Relaxed structures: ZnO/Cd0.1875Zn0.8125O on In0.3125Ga0.6875N(10−10)

Each layer is strained to the substrate's lattice, and an alloy is one quasirandom cell.

Bulk Cd0.1875Zn0.8125O, strained in its (10-10) plane (Cd0.1875Zn0.8125O), relaxed in r2SCAN+rVV10:
{"group": "Cm", "cell": {"a": 11.383, "b": 6.59, "c": 10.696, "beta": 90.0}, "sites": [["Cd", "2a", 0.1603, 0, 0.6216], ["Cd", "2a", 0.3338, 0.5, 0.8666], ["Cd", "2a", 0.3357, 0, 0.8756], ["O", "2a", 0.156, 0, 0.943], ["O", "2a", 0.1581, 0.5, 0.9453], ["O", "2a", 0.1651, 0.5, 0.4369], ["O", "2a", 0.1667, 0, 0.4177], ["O", "2a", 0.3317, 0.5, 0.1927], ["O", "2a", 0.3327, 0, 0.1863], ["O", "2a", 0.3333, 0.5, 0.6615], ["O", "2a", 0.3441, 0, 0.6717], ["O", "4b", 0.0757, 0.2689, 0.6966], ["O", "4b", 0.0851, 0.2513, 0.1875], ["O", "4b", 0.4186, 0.2493, 0.4301], ["O", "4b", 0.4269, 0.2546, 0.9548], ["Zn", "2a", 0.1619, 0.5, 0.623], ["Zn", "2a", 0.1654, 0, 0.1295], ["Zn", "2a", 0.167, 0.5, 0.1292], ["Zn", "2a", 0.3324, 0.5, 0.3784], ["Zn", "2a", 0.335, 0, 0.3718], ["Zn", "4b", 0.0828, 0.2522, 0.8831], ["Zn", "4b", 0.0845, 0.2536, 0.3708], ["Zn", "4b", 0.4171, 0.2521, 0.1363], ["Zn", "4b", 0.4196, 0.2488, 0.6154]]}

A superlattice of the two layers (6 Cd, 64 O and 58 Zn atoms), relaxed in r2SCAN:
128
Lattice="10.696 0 0 0 6.59 0 0 0 22.2716" pbc="T T T"
Zn 9.337 1.65 0.89
Zn 3.99 1.679 0.924
O 5.985 1.65 0.861
Zn 3.99 4.912 0.924
O 5.985 4.939 0.861
Zn 9.337 4.94 0.89
O 0.626 1.651 0.997
O 0.626 4.938 0.997
Zn 1.336 0 1.809
O 3.333 0 1.76
Zn 6.664 0 1.75
O 8.652 0 1.758
Zn 1.332 3.295 1.829
O 3.32 3.295 1.831
Zn 6.665 3.295 1.764
O 8.651 3.295 1.764
Zn 4.02 0 3.628
O 6.01 0 3.624
Zn 9.357 0 3.618
O 6.015 3.295 3.635
Zn 9.349 3.295 3.624
O 0.653 0 3.663
O 0.642 3.295 3.677
Zn 4.028 3.295 3.672
Zn 1.345 1.647 4.507
O 3.339 1.64 4.51
Zn 6.698 1.644 4.509
O 8.682 1.645 4.499
Zn 1.345 4.943 4.507
Zn 6.698 4.946 4.509
O 8.682 4.945 4.499
O 3.339 4.95 4.51
Zn 4.031 1.649 6.369
O 6.019 1.648 6.376
Zn 9.36 1.65 6.367
O 0.654 1.65 6.354
O 0.654 4.939 6.354
Zn 4.031 4.942 6.369
O 6.019 4.942 6.376
Zn 9.36 4.941 6.367
Zn 1.346 0 7.186
O 3.338 0 7.22
O 8.683 0 7.237
Zn 1.348 3.295 7.197
O 3.342 3.295 7.236
O 8.68 3.295 7.244
Zn 6.698 0 7.253
Zn 6.692 3.295 7.262
O 0.656 0 9.025
O 0.663 3.295 9.043
Zn 4.006 0.001 9.076
O 5.994 0 9.115
Zn 9.369 0 9.107
Zn 3.989 3.296 9.111
O 5.983 3.295 9.123
Zn 9.372 3.296 9.115
Zn 1.324 1.641 9.896
Zn 1.324 4.95 9.896
O 3.329 1.631 9.978
Zn 6.685 1.647 9.983
O 8.66 1.647 9.967
Zn 6.685 4.943 9.983
O 8.66 4.944 9.967
O 3.329 4.96 9.978
O 0.511 1.613 11.661
O 0.511 4.977 11.661
Zn 4.134 1.626 11.79
Zn 4.134 4.965 11.79
O 6.112 1.649 11.887
Zn 9.264 1.63 11.859
O 6.112 4.941 11.888
Zn 9.264 4.962 11.859
O 3.496 3.295 12.587
Cd 1.31 3.295 12.745
Cd 1.416 0 12.778
O 3.608 0.001 12.804
Zn 6.671 0 12.845
O 8.666 0.001 12.832
Zn 6.754 3.295 12.795
O 8.744 3.296 12.816
Zn 4.039 0 14.742
O 6.03 0 14.735
Zn 9.33 0 14.706
Cd 4.037 3.295 14.687
O 6.224 3.295 14.7
Zn 9.332 3.295 14.723
O 0.603 0 14.794
O 0.634 3.294 14.812
Zn 6.732 1.631 15.63
O 8.697 1.641 15.623
O 8.697 4.949 15.623
Zn 6.732 4.958 15.631
O 3.26 1.536 15.706
Zn 1.267 1.631 15.666
Zn 1.267 4.958 15.666
O 3.26 5.054 15.706
O 0.508 1.67 17.448
O 0.509 4.918 17.448
Zn 4.107 1.638 17.488
O 6.092 1.643 17.511
Zn 9.258 1.661 17.524
O 6.092 4.946 17.511
Zn 9.258 4.93 17.525
Zn 4.107 4.952 17.488
O 3.505 0 18.361
Zn 6.725 0 18.442
O 8.715 0 18.479
Cd 1.417 3.294 18.541
O 3.607 3.295 18.458
Zn 6.655 3.295 18.472
O 8.646 3.295 18.483
Cd 1.326 6.589 18.534
O 6.248 -0.001 20.356
Zn 9.305 0 20.38
Zn 4.051 3.295 20.396
O 6.04 3.294 20.368
Zn 9.305 3.295 20.353
Cd 4.069 0 20.458
O 0.57 3.294 20.552
O 0.602 6.589 20.597
Zn 6.73 1.672 21.29
O 8.701 1.657 21.288
Zn 6.73 4.917 21.29
O 8.701 4.933 21.288
Zn 1.266 1.671 21.409
O 3.244 1.787 21.367
O 3.244 4.803 21.367
Zn 1.266 4.918 21.409
